Relaxed surfaces of Sm2CuAuPb2 (P3m1)

Miller indices refer to the conventional cell with roughly a = 4.7 Å, c = 7.4 Å. A slab's termination, or an adsorbate's site, needn't be the most stable one. Unless it was free, the lattice is the bulk crystal's, which may come from another functional.

A (10-12) slab (3 Au, 3 Cu, 6 Pb and 6 Sm atoms), relaxed in RPBE with the first 6 atoms held:
18
Lattice="4.8166 0 0 0 11.3676 0 0 0 22.5536" pbc="T T F"
Cu 0 8.204 10.563
Pb 2.408 3.088 11.177
Au 0 1.455 11.459
Sm 0 5.257 11.473
Sm 2.408 10.927 11.458
Pb 2.408 7.63 11.99
Pb 0 6.308 8.091
Cu 2.408 0.751 8.658
Sm 0 2.768 8.742
Sm 2.408 8.366 8.702
Pb 0 10.764 9.017
Au 2.408 5.086 9.113
Cu 2.408 5.303 13.492
Sm 0 7.964 14.148
Pb 0 0.172 14.242
Au 2.408 9.87 14.237
Sm 2.408 2.396 14.32
Pb 0 4.677 14.854

A (10-12) slab (3 Au, 3 Cu, 6 Pb and 6 Sm atoms), relaxed in RPBE with the first 8 atoms held:
18
Lattice="4.8166 0 0 0 11.3676 0 0 0 22.5536" pbc="T T F"
Pb 0 6.308 6.841
Cu 2.408 0.751 7.408
Sm 0 2.768 7.492
Sm 2.408 8.366 7.452
Pb 0 10.764 7.767
Au 2.408 5.086 7.863
Cu 0 8.204 9.313
Pb 2.408 3.088 9.927
Sm 0 5.295 10.198
Sm 2.408 10.973 10.27
Au 0 1.483 10.418
Pb 2.408 7.635 10.659
Cu 2.408 5.337 12.215
Sm 0 7.978 12.836
Au 2.408 9.87 13.007
Pb 0 0.173 13.141
Sm 2.408 2.431 13.074
Pb 0 4.706 13.568

A (10-12) slab with C added as an adsorbate (6 Au, 1 C, 6 Cu, 12 Pb and 12 Sm atoms), relaxed in RPBE with the first 22 atoms held:
37
Lattice="9.6332 0 0 0 11.3676 0 0 0 22.5536" pbc="T T F"
Pb 0 4.677 6.45
Pb 4.817 4.677 6.45
Sm 2.408 2.396 6.984
Sm 7.225 2.396 6.984
Pb 0 0.172 7.062
Pb 4.817 0.172 7.062
Au 2.408 9.87 7.066
Au 7.225 9.87 7.066
Sm 0 7.964 7.156
Sm 4.817 7.964 7.156
Cu 2.408 5.303 7.812
Cu 7.225 5.303 7.812
Pb 2.408 7.63 9.313
Pb 7.225 7.63 9.313
Au 0 1.455 9.845
Au 4.817 1.455 9.845
Sm 0 5.257 9.831
Sm 4.817 5.257 9.831
Sm 2.408 10.927 9.845
Sm 7.225 10.927 9.845
Pb 2.408 3.088 10.126
Pb 7.225 3.088 10.126
Cu 4.83 8.221 10.746
Cu 9.62 8.221 10.746
Au 7.225 5.096 12.146
Pb 0.045 10.699 12.282
Pb 4.772 10.699 12.282
Au 2.408 4.946 12.563
Sm 2.408 8.276 12.585
Sm 7.225 8.358 12.622
Cu 2.408 0.695 12.675
Sm 0.051 2.714 12.672
C 2.408 2.656 12.669
Sm 4.766 2.714 12.672
Cu 7.225 0.343 12.752
Pb 4.839 6.307 13.186
Pb 9.611 6.307 13.186

A (10-12) slab with C added as an adsorbate (6 Au, 1 C, 6 Cu, 12 Pb and 12 Sm atoms), relaxed in RPBE with the first 16 atoms held:
37
Lattice="9.6332 0 0 0 11.3676 0 0 0 22.5536" pbc="T T F"
Pb 0 6.308 6.841
Pb 4.817 6.308 6.841
Cu 2.408 0.751 7.408
Cu 7.225 0.751 7.408
Sm 0 2.768 7.492
Sm 4.817 2.768 7.492
Sm 2.408 8.366 7.452
Sm 7.225 8.366 7.452
Pb 0 10.764 7.767
Pb 4.817 10.764 7.767
Au 2.408 5.086 7.863
Au 7.225 5.086 7.863
Cu 0 8.204 9.313
Cu 4.817 8.204 9.313
Pb 2.408 3.088 9.927
Pb 7.225 3.088 9.927
Sm 4.888 5.296 10.14
Sm 2.38 10.973 10.209
Sm 7.26 11.054 10.324
Au 4.792 1.437 10.416
Sm 9.622 5.28 10.355
Au 0.014 1.578 10.596
Pb 7.219 7.755 10.607
Pb 2.408 7.667 10.703
Cu 2.733 5.302 12.134
Cu 7.11 5.755 12.412
C 9.054 5.327 12.697
Sm 4.819 7.881 12.863
Au 2.489 9.947 12.94
Sm 0.019 7.717 12.994
Au 7.271 9.721 13.004
Pb 5.033 0.182 13.149
Sm 2.591 2.254 13.054
Sm 8.177 3.118 13.101
Pb 0.011 0.106 13.261
Pb 4.961 4.526 13.614
Pb 1.093 4.986 14.424

A (10-12) slab (6 Au, 6 Cu, 12 Pb and 12 Sm atoms), relaxed in RPBE with the first 22 atoms held:
36
Lattice="9.6332 0 0 0 11.3676 0 0 0 22.5536" pbc="T T F"
Pb 0 4.677 6.45
Pb 4.817 4.677 6.45
Sm 2.408 2.396 6.984
Sm 7.225 2.396 6.984
Pb 0 0.172 7.062
Pb 4.817 0.172 7.062
Au 2.408 9.87 7.066
Au 7.225 9.87 7.066
Sm 0 7.964 7.156
Sm 4.817 7.964 7.156
Cu 2.408 5.303 7.812
Cu 7.225 5.303 7.812
Pb 2.408 7.63 9.313
Pb 7.225 7.63 9.313
Au 0 1.455 9.845
Au 4.817 1.455 9.845
Sm 0 5.257 9.831
Sm 4.817 5.257 9.831
Sm 2.408 10.927 9.845
Sm 7.225 10.927 9.845
Pb 2.408 3.088 10.126
Pb 7.225 3.088 10.126
Cu 0 8.237 10.776
Cu 4.817 8.237 10.776
Au 2.408 5.09 12.184
Au 7.225 5.092 12.182
Pb 0.004 10.779 12.295
Pb 4.813 10.779 12.295
Cu 7.225 0.748 12.646
Cu 2.408 0.777 12.637
Sm 4.821 2.766 12.56
Sm 9.629 2.766 12.56
Sm 2.408 8.379 12.611
Sm 7.225 8.383 12.612
Pb 0 6.311 13.21
Pb 4.817 6.311 13.21
